Relaxed crystal structures

Rb2HgCrF4 (I4/mmm), relaxed in r2SCAN+U:
{"group": "I4/mmm", "cell": {"a": 6.845, "c": 6.804}, "sites": [["Rb", "4d", 0, 0.5, 0.25], ["Hg", "2a", 0, 0, 0], ["Cr", "2b", 0, 0, 0.5], ["F", "8h", 0.3005, 0.3005, 0]]}

Rb2CuCrF6 (Fm-3m), relaxed in r2SCAN+U:
{"group": "Fm-3m", "cell": {"a": 8.293}, "sites": [["Cu", "4a", 0, 0, 0], ["Rb", "8c", 0.25, 0.25, 0.25], ["Cr", "4b", 0.5, 0.5, 0.5], ["F", "24e", 0.2657, 0, 0]]}

PbCrF4 (P4/mbm), relaxed in r2SCAN+U:
{"group": "P4/mbm", "cell": {"a": 5.681, "c": 5.643}, "sites": [["Pb", "2a", 0, 0, 0], ["Cr", "2c", 0, 0.5, 0.5], ["F", "8k", 0.1777, 0.6777, 0.2581]]}
